Relaxed structures from a DFT study of a Ge dangling bond (backed by three Ge) near the interface of HfO2 on Ge(001)

They can include metastable forms and reference structures, such as a clean host or a free molecule. Learned potentials proposed many of the starting structures, and made any amorphous part.

A reaction's end (Ge88H5Hf37O86, net moment 1 μB), relaxed in r2SCAN:
216
Lattice="11.3521 0 0 0 11.3521 0 -0.0988 -0.4446 27.7928" pbc="T T T"
H 6.694 1.625 0.025
Ge 0.36 2.469 0.484
Ge 8.182 5.527 0.508
Ge 5.884 7.97 0.485
Ge 11.124 8.771 0.453
Ge 2.674 0.064 0.595
Ge 5.698 2.647 0.595
Ge 3.205 5.139 0.695
Ge 8.822 11.293 0.674
Ge 9.842 7.027 1.676
Ge 7.097 9.804 1.712
Ge 4.209 1.346 1.974
Ge 1.438 4.101 1.974
Ge 6.996 4.096 2.049
Ge 4.223 6.963 1.965
Ge 1.318 9.919 1.973
Ge 10.105 1.408 2.075
Ge 11.278 5.616 3.188
Ge 8.501 8.419 3.238
Ge 5.674 11.205 3.234
Ge 2.799 8.465 3.297
Ge 2.808 2.71 3.44
Ge 8.54 2.772 3.388
Ge 5.639 5.589 3.427
Ge 0.029 11.275 3.517
Ge 7.102 1.263 4.697
Ge 1.377 6.987 4.664
Ge 7.101 7.034 4.749
Ge 4.26 9.847 4.734
Ge 4.237 4.145 4.808
Ge 9.941 4.234 4.762
Ge 9.887 9.803 4.76
Ge 1.452 1.328 4.902
Ge 5.698 2.704 6.141
Ge 2.795 5.594 6.134
Ge -0.014 8.386 6.133
Ge -0.005 2.793 6.207
Ge 8.511 5.631 6.183
Ge 5.669 8.432 6.167
Ge 2.886 11.244 6.235
Ge 8.49 11.241 6.164
Ge 4.305 1.333 7.625
Ge 9.903 1.334 7.575
Ge 1.429 4.206 7.613
Ge 7.089 4.161 7.557
Ge 4.213 7.007 7.558
Ge 9.94 7.02 7.617
Ge 1.404 9.801 7.564
Ge 7.091 9.847 7.6
Ge -0.015 -0.113 8.96
Ge 5.704 -0.097 9.035
Ge 2.866 2.775 9.002
Ge 8.515 2.78 8.997
Ge 0.005 5.603 9.027
Ge 5.637 5.574 8.954
Ge 2.798 8.398 9.004
Ge 8.536 8.468 9.025
Ge 1.412 1.316 10.334
Ge 7.072 7.008 10.333
Ge 7.124 1.352 10.422
Ge 9.972 4.163 10.43
Ge 4.23 9.824 10.38
Ge 4.247 4.207 10.46
Ge 1.371 7.03 10.482
Ge 9.961 9.877 10.493
Ge 8.54 5.665 11.744
Ge 2.809 -0.086 11.75
Ge 0.041 2.678 11.815
Ge 5.693 2.754 11.825
Ge 5.634 8.378 11.758
Ge 8.589 0.024 11.883
Ge 2.747 5.573 11.883
Ge 0.009 8.462 11.98
Ge 7.294 4.088 13.128
Ge 7.058 9.909 13.063
Ge 4.167 1.364 13.165
Ge 4.198 6.977 13.239
Ge 1.33 4.141 13.304
Ge 1.489 9.932 13.341
Ge 10.056 1.344 13.418
Ge 9.902 6.995 13.352
Ge 5.906 5.637 14.289
Ge 5.52 -0.171 14.43
Ge 10.821 5.091 14.542
Ge 8.196 8.363 14.534
Ge 9.128 3.289 14.599
Ge 3.194 8.742 14.625
Ge 2.633 2.551 14.676
O 6.767 7.225 14.686
Ge 0.28 0.094 14.908
O 4.388 10.014 15.228
O 1.492 1.354 15.527
H 6.33 0.488 15.561
O 5.855 5.194 16.003
H 11.269 5.336 15.97
O 3.555 2.871 16.103
O 2.586 8.474 16.223
O 7.991 8.82 16.24
O 8.712 3.008 16.304
O 3.005 5.652 16.34
O 10.886 10.813 16.338
O 8.462 5.94 16.643
Hf 6.569 7.119 16.839
O 0.005 7.921 16.999
O 4.956 8.081 17.173
O 4.324 0.556 17.333
Hf 7.483 4.182 17.442
Hf 1.824 6.915 17.415
O 8.077 0.5 17.477
O 5.77 3.036 17.5
Hf 3.979 4.419 17.531
Hf 4.016 9.824 17.547
O 2.076 10.661 17.528
Hf 2.423 1.321 17.727
O 0.25 5.65 17.895
Hf 6.208 1.117 17.968
Hf 0.241 9.721 18.032
O 2.203 3.345 18.095
Hf 8.162 9.828 18.147
Hf 9.818 6.725 18.163
O 6.1 10.292 18.194
O 5.814 5.634 18.343
Hf 9.727 1.554 18.494
O 7.591 7.716 18.506
O 0.492 1.223 18.572
O 9.848 8.625 18.814
O 9.851 10.904 18.845
O 10.446 3.482 18.949
O 8.301 5.256 18.938
O 2.799 5.689 18.879
O 1.856 8.34 18.88
O 8.021 2.706 18.954
Hf 0.892 4.282 19.27
O 3.948 9.901 19.56
O 2.882 1.144 19.758
O 5.742 0.987 19.864
O 4.244 3.772 19.886
Hf 6.762 6.453 19.911
O 0.591 10.237 20.045
O 10.223 6.139 20.141
O 7.743 10.204 20.127
Hf 9.053 4.035 20.437
O 5.957 8.182 20.496
O 10.071 1.384 20.603
Hf 5.737 10.263 20.569
Hf 0.987 0.877 20.668
Hf 2.414 9.122 20.73
O 1.241 2.899 20.811
Hf 3.385 5.449 20.841
Hf 4.425 2.105 20.919
O 1.234 5.46 20.983
Hf 9.575 10.416 20.955
O 7.854 5.468 21.3
O 3.343 7.379 21.31
O 5.358 5.792 21.452
O 10.433 3.946 21.902
Hf 10.948 6.77 21.904
O 9.53 8.585 21.88
O 8.039 3.029 22.005
O 4.184 9.584 22.02
O 2.025 10.86 21.973
O 0.895 8.328 22.089
O 5.433 0.365 22.231
O 10.914 -0.138 22.352
O 8.371 0.172 22.37
Hf 5.152 7.786 22.379
O 3.191 1.779 22.476
O 5.32 3.177 22.564
Hf 0.993 3.919 22.604
O 3.021 4.442 22.553
Hf 9.646 1.851 22.732
Hf 6.781 4.519 22.721
O 6.746 9.252 22.709
Hf 3.651 -0.089 23.287
O 9.502 6.438 23.328
O 6.743 6.741 23.34
O 0.349 2.064 23.359
Hf 0.627 9.867 23.421
O 0.62 5.763 23.472
Hf 8.366 8.21 23.621
Hf 6.805 -0.188 23.744
Hf 3.811 3.264 24.008
O 4.58 7.512 24.307
O 2.47 9.868 24.255
O 9.492 3.399 24.405
O 10.374 9.016 24.405
O 9.46 0.942 24.62
O 5.008 10.467 24.626
O 1.809 3.731 24.683
O 7.302 4.639 24.664
O 6.882 1.575 24.824
O 3.069 1.432 24.918
O 4.762 4.756 24.933
O 8.019 9.9 24.867
Hf 9.287 5.395 25.035
O 0.368 -0.187 25.134
Hf 1.091 1.725 25.212
Hf 6.043 6.32 25.267
Hf 1.374 5.785 25.398
O 8.094 7.041 25.448
Hf 3.665 8.886 25.547
O 2.148 7.57 25.643
Hf 9.793 10.563 25.582
Hf 8.437 2.316 25.724
O 10.922 5.783 26.104
O 11.078 2.407 26.646
O 5.217 7.823 26.65
O 8.597 4.117 26.917
O 8.668 0.501 26.989
O 2.357 5.077 27.003
H 0.4 7.985 26.955
H 5.002 2.944 27.193
O 3.349 9.974 27.216
O 1.549 0.908 27.595
O 6.7 6.064 27.611
O 9.913 9.691 27.595

A reaction's end (Ge88H5Hf37O86, net moment 1 μB), relaxed in HSE06:
216
Lattice="11.3521 0 0 0 11.3521 0 -0.0988 -0.4446 27.7928" pbc="T T T"
Ge 0.351 2.464 0.488
Ge 8.159 5.518 0.515
Ge 5.879 7.972 0.488
Ge 11.106 8.762 0.472
Ge 2.677 0.073 0.598
Ge 4.973 3.346 0.736
Ge 8.819 11.273 0.664
Ge 3.192 5.128 0.753
Ge 9.812 7.022 1.693
Ge 7.086 9.805 1.718
Ge 4.195 1.392 1.964
Ge 1.399 4.102 1.996
Ge 6.911 4.112 2.043
Ge 4.218 6.97 1.979
Ge 1.306 9.929 1.973
Ge 10.085 1.402 2.07
Ge 11.251 5.624 3.198
Ge 5.672 11.241 3.211
Ge 8.48 8.427 3.252
Ge 2.775 8.462 3.291
Ge 8.485 2.764 3.353
Ge 2.76 2.694 3.471
Ge 5.638 5.631 3.472
Ge 0.011 11.28 3.522
Ge 7.077 1.275 4.704
Ge 9.887 4.239 4.738
Ge 1.355 6.993 4.669
Ge 4.235 9.874 4.705
Ge 4.208 4.156 4.801
Ge 7.083 7.079 4.788
Ge 9.866 9.813 4.764
Ge 1.397 1.335 4.935
Ge 5.668 2.718 6.138
Ge 2.771 5.601 6.137
Ge 11.317 8.394 6.134
Ge 8.468 -0.099 6.164
Ge 11.289 2.81 6.21
Ge 8.486 5.642 6.187
Ge 5.636 8.475 6.174
Ge 2.86 11.249 6.231
Ge 4.281 1.339 7.62
Ge 9.868 1.345 7.585
Ge 1.394 4.215 7.605
Ge 7.064 4.169 7.555
Ge 4.188 7.025 7.552
Ge 9.922 7.026 7.619
Ge 1.383 9.806 7.565
Ge 7.067 9.871 7.606
Ge 5.612 5.588 8.944
Ge 5.68 -0.08 9.041
Ge 11.315 -0.104 8.954
Ge 2.834 2.781 8.99
Ge 8.485 2.791 9.004
Ge -0.014 5.612 9.03
Ge 2.775 8.405 9.008
Ge 8.514 8.48 9.016
Ge 1.391 1.322 10.33
Ge 7.051 7.019 10.319
Ge 7.099 1.363 10.428
Ge 4.217 4.217 10.444
Ge 9.953 4.17 10.43
Ge 4.211 9.832 10.38
Ge 1.353 7.036 10.487
Ge 9.94 9.885 10.486
Ge 2.788 -0.079 11.748
Ge 8.523 5.683 11.726
Ge 0.022 2.682 11.812
Ge 5.66 2.767 11.813
Ge 5.617 8.382 11.753
Ge 8.572 0.033 11.88
Ge 2.731 5.577 11.886
Ge -0.01 8.472 11.972
Ge 7.269 4.104 13.091
Ge 7.042 9.912 13.055
Ge 4.145 1.374 13.16
Ge 4.19 6.981 13.238
Ge 1.313 4.139 13.304
Ge 9.882 7.007 13.338
Ge 1.47 9.934 13.336
Ge 10.039 1.347 13.416
Ge 5.906 5.648 14.288
Ge 5.498 -0.171 14.416
Ge 10.79 5.093 14.522
Ge 8.186 8.371 14.53
Ge 9.086 3.299 14.561
Ge 3.178 8.74 14.622
Ge 2.609 2.545 14.682
O 6.773 7.224 14.68
Ge 0.266 0.089 14.906
O 4.364 10.018 15.203
H 6.318 0.482 15.542
O 1.472 1.346 15.514
O 5.87 5.197 15.993
H 11.236 5.339 15.951
O 3.523 2.854 16.112
O 8.633 3.03 16.244
O 2.591 8.455 16.221
O 7.996 8.819 16.233
O 10.896 10.778 16.328
O 3.008 5.634 16.355
O 8.467 5.945 16.656
Hf 6.582 7.118 16.835
O 0.019 7.896 17
O 4.976 8.096 17.143
O 4.327 0.549 17.329
Hf 7.47 4.184 17.448
Hf 1.825 6.897 17.417
O 8.088 0.497 17.502
O 5.761 3.033 17.504
Hf 3.968 4.397 17.545
Hf 4.022 9.822 17.532
O 2.082 10.652 17.52
Hf 2.42 1.308 17.729
O 0.254 5.629 17.898
Hf 6.21 1.113 17.963
Hf 0.251 9.698 18.032
O 2.202 3.329 18.111
Hf 9.828 6.705 18.161
Hf 8.171 9.819 18.153
O 6.104 10.296 18.2
O 5.825 5.633 18.336
Hf 9.73 1.54 18.539
O 7.584 7.719 18.508
O 0.493 1.213 18.578
O 9.85 8.61 18.785
O 8.028 2.718 18.949
O 8.306 5.261 18.943
O 2.792 5.67 18.89
O 1.852 8.321 18.881
O 9.86 10.884 18.866
O 10.448 3.47 18.96
Hf 0.894 4.269 19.283
O 3.948 9.876 19.543
O 2.885 1.132 19.757
O 5.741 0.985 19.854
O 4.246 3.769 19.886
Hf 6.767 6.45 19.91
O 0.62 10.226 20.036
O 7.746 10.196 20.129
O 10.236 6.122 20.155
Hf 9.061 4.048 20.445
O 5.965 8.174 20.504
Hf 5.733 10.252 20.54
O 10.069 1.374 20.614
Hf 0.998 0.859 20.666
Hf 2.422 9.108 20.724
O 1.246 2.883 20.82
Hf 3.394 5.44 20.847
Hf 4.432 2.098 20.915
O 1.242 5.444 20.999
Hf 9.569 10.414 20.975
O 7.846 5.462 21.305
O 3.351 7.368 21.32
O 5.363 5.791 21.453
O 10.445 3.935 21.907
Hf 10.971 6.754 21.919
O 9.548 8.582 21.888
O 8.06 3.039 22.015
O 4.198 9.575 22.005
O 2.036 10.843 21.974
O 0.906 8.32 22.089
O 5.442 0.341 22.212
O 10.937 -0.141 22.342
O 8.396 0.167 22.373
Hf 5.162 7.779 22.383
O 3.217 1.759 22.48
O 5.334 3.163 22.545
O 3.03 4.414 22.544
Hf 1.002 3.912 22.613
Hf 9.659 1.859 22.74
Hf 6.784 4.516 22.735
O 6.766 9.23 22.718
Hf 3.667 -0.112 23.282
O 9.53 6.437 23.343
O 6.753 6.73 23.344
O 0.358 2.062 23.367
Hf 0.641 9.863 23.416
O 0.649 5.752 23.497
Hf 8.389 8.199 23.628
Hf 6.815 -0.219 23.715
Hf 3.826 3.245 23.992
O 2.486 9.838 24.249
O 4.604 7.518 24.317
O 9.522 3.407 24.42
O 10.39 9.02 24.407
O 9.498 0.948 24.633
O 5.022 10.473 24.622
O 6.941 1.572 24.735
O 1.83 3.712 24.676
O 7.339 4.641 24.673
O 3.077 1.423 24.915
O 4.815 4.744 24.867
O 8.042 9.9 24.857
O 0.389 -0.199 25.132
Hf 9.317 5.393 25.055
Hf 1.1 1.715 25.214
Hf 6.066 6.318 25.265
Hf 1.419 5.748 25.435
O 8.112 7.039 25.447
Hf 3.669 8.873 25.563
Hf 9.806 10.562 25.581
Hf 8.459 2.317 25.717
O 2.185 7.535 25.692
O 10.963 5.755 26.123
H 6.478 1.772 26.647
O 11.08 2.391 26.65
O 5.231 7.829 26.655
O 8.62 4.134 26.929
O 8.651 0.476 26.989
O 2.465 4.989 26.984
H 0.383 7.945 26.984
O 3.349 9.981 27.223
H 6.717 2.067 27.312
O 1.538 0.906 27.614
O 6.705 6.081 27.618
O 9.907 9.675 27.598

A reaction's end (Ge88H5Hf37O86, net moment 1 μB), relaxed in HSE06:
216
Lattice="11.3521 0 0 0 11.3521 0 -0.0988 -0.4446 27.7928" pbc="T T T"
Ge 0.287 2.402 0.514
H 7.772 2.654 0.52
Ge 8.142 5.534 0.521
Ge 5.822 7.95 0.52
Ge 11.089 8.698 0.497
Ge 2.601 0.029 0.636
Ge 4.913 3.234 0.63
Ge 3.174 5.034 0.67
Ge 8.815 11.201 0.715
Ge 7.119 3.641 1.601
Ge 9.783 6.998 1.736
Ge 7.056 9.763 1.737
Ge 4.137 1.353 1.958
Ge 1.385 4.06 1.972
Ge 4.162 6.883 1.952
Ge 1.28 9.857 2.004
Ge 10.07 1.333 2.132
Ge 11.242 5.577 3.193
Ge 5.642 11.217 3.201
Ge 2.759 8.396 3.3
Ge 8.447 8.398 3.279
Ge 8.475 2.692 3.411
Ge 5.604 5.565 3.427
Ge 2.725 2.65 3.466
Ge 0.01 11.214 3.557
Ge 7.04 1.222 4.728
Ge 9.873 4.212 4.743
Ge 1.335 6.946 4.673
Ge 4.224 9.829 4.693
Ge 4.199 4.097 4.78
Ge 7.051 7.007 4.765
Ge 9.846 9.769 4.785
Ge 1.39 1.294 4.944
Ge 5.649 2.682 6.148
Ge 2.768 5.564 6.124
Ge 11.304 8.353 6.143
Ge 11.279 2.776 6.209
Ge 8.475 5.616 6.19
Ge 5.624 8.434 6.164
Ge 2.863 11.213 6.233
Ge 8.453 11.215 6.176
Ge 7.054 4.14 7.549
Ge 4.181 6.985 7.536
Ge 4.276 1.304 7.633
Ge 9.857 1.316 7.578
Ge 1.388 4.185 7.603
Ge 9.913 6.996 7.63
Ge 1.378 9.774 7.555
Ge 7.064 9.828 7.611
Ge 11.312 -0.127 8.94
Ge 5.614 5.568 8.938
Ge 5.693 -0.105 9.046
Ge 2.831 2.759 8.991
Ge 8.484 2.77 8.992
Ge -0.015 5.59 9.039
Ge 2.774 8.372 8.987
Ge 8.518 8.457 9.029
Ge 1.379 1.302 10.314
Ge 7.053 6.997 10.322
Ge 4.218 9.79 10.35
Ge 7.121 1.349 10.432
Ge 9.939 4.147 10.427
Ge 4.222 4.201 10.438
Ge 1.36 7.026 10.486
Ge 9.955 9.871 10.489
Ge 2.793 -0.115 11.687
Ge 8.515 5.662 11.735
Ge 5.626 8.37 11.748
Ge 0.019 2.672 11.799
Ge 5.67 2.754 11.804
Ge 8.611 0.031 11.89
Ge 2.743 5.573 11.879
Ge 0.01 8.472 11.983
Ge 7.053 9.92 13.034
Ge 4.138 1.331 13.081
Ge 7.246 4.104 13.117
Ge 4.193 6.987 13.24
Ge 1.318 4.13 13.27
Ge 9.89 7.003 13.329
Ge 1.496 9.968 13.332
Ge 10.072 1.359 13.448
Ge 5.896 5.669 14.318
Ge 5.526 -0.138 14.385
Ge 10.807 5.086 14.503
Ge 8.197 8.385 14.506
Ge 2.686 2.574 14.589
Ge 9.085 3.314 14.562
Ge 3.209 8.775 14.604
O 6.794 7.233 14.697
Ge 0.385 0.175 14.935
O 4.434 10.025 15.206
H 6.314 0.591 15.48
O 1.604 1.419 15.543
O 3.897 3.137 15.66
H 11.257 5.32 15.934
O 5.891 5.279 16.042
O 8.646 3.089 16.245
O 3.085 5.66 16.152
O 2.666 8.452 16.204
O 8.031 8.848 16.205
O 11.063 10.788 16.351
O 8.518 5.99 16.682
Hf 6.687 7.176 16.865
O 0.191 7.784 16.891
Hf 4.126 4.398 17.277
Hf 1.98 6.807 17.348
O 5.016 8.043 17.254
O 4.374 0.717 17.427
O 2.247 10.646 17.397
O 5.867 3.069 17.466
Hf 7.568 4.249 17.513
Hf 4.209 9.845 17.492
O 8.254 0.569 17.555
O 2.388 3.247 17.838
O 6.206 10.412 17.772
Hf 2.47 1.211 17.921
O 0.371 5.596 17.92
Hf 0.533 9.57 17.877
Hf 6.293 1.173 18.029
Hf 9.965 6.815 18.087
Hf 8.253 9.924 18.125
O 6.023 5.653 18.379
O 9.969 8.863 18.357
O 7.707 7.802 18.543
O 0.473 1.301 18.643
Hf 9.734 1.577 18.682
O 3.008 5.575 18.714
O 2.012 8.258 18.806
O 10.467 3.542 18.925
O 8 2.741 18.997
O 8.496 5.297 19.005
Hf 1.025 4.091 19.108
O 9.75 -0.288 19.419
O 4.075 9.887 19.542
O 0.929 10.279 19.803
O 5.751 0.909 19.918
O 2.861 1.082 19.893
O 4.293 3.667 19.94
Hf 6.914 6.526 19.941
O 10.343 6.706 20.034
O 7.548 10.153 20.045
Hf 9.114 4.008 20.489
O 5.978 8.177 20.594
Hf 0.842 0.805 20.723
Hf 3.456 5.397 20.715
Hf 2.44 9.11 20.662
O 9.979 1.867 20.799
O 1.188 2.831 20.785
O 1.375 5.325 20.75
Hf 5.667 10.263 20.767
Hf 4.435 2.052 20.995
Hf 9.15 10.389 21.238
O 7.929 5.502 21.342
O 3.35 7.33 21.253
O 5.406 5.777 21.434
O 10.51 4.545 21.829
Hf 10.855 6.757 21.915
O 0.841 8.359 21.995
O 9.355 8.547 21.953
O 1.939 10.873 22.035
O 8.071 3.136 22.108
O 4.094 9.556 22.067
O 10.814 -0.183 22.184
O 5.339 0.354 22.364
Hf 5.067 7.732 22.377
O 8.187 0.28 22.494
O 3.162 1.784 22.535
Hf 1.023 4.001 22.474
O 3.056 4.437 22.492
O 5.336 3.148 22.63
Hf 6.74 4.583 22.718
Hf 9.508 1.882 22.848
O 6.698 9.335 22.759
O 0.218 2.147 23.257
Hf 0.586 9.838 23.348
Hf 3.53 -0.088 23.371
O 0.798 5.873 23.401
O 9.495 6.49 23.448
O 6.685 6.782 23.365
Hf 8.283 8.178 23.731
Hf 6.664 -0.204 23.956
Hf 3.759 3.276 23.992
O 4.536 7.532 24.335
O 2.392 9.768 24.264
O 10.332 9.032 24.387
O 9.423 3.37 24.474
O 1.736 3.717 24.575
O 7.232 4.702 24.65
O 9.462 0.92 24.7
O 4.899 10.496 24.732
O 2.916 1.414 24.928
O 4.689 4.784 24.92
O 7.987 9.903 24.94
O 0.34 -0.174 25.04
O 6.909 1.543 25.026
Hf 0.946 1.772 25.122
Hf 9.221 5.377 25.095
Hf 5.972 6.317 25.291
Hf 1.393 5.739 25.367
O 8.024 7.044 25.515
Hf 3.578 8.841 25.612
Hf 9.808 10.526 25.618
O 2.135 7.503 25.802
Hf 8.491 2.259 25.903
O 10.941 5.719 26.041
O 10.962 2.319 26.674
O 5.171 7.816 26.687
O 8.607 4.221 26.881
O 2.4 4.855 26.912
O 8.646 0.392 27.037
H 5.167 2.36 26.988
H 0.364 7.854 27.018
O 3.282 9.952 27.258
O 9.909 9.621 27.623
O 1.433 0.823 27.651
O 6.648 6.057 27.669
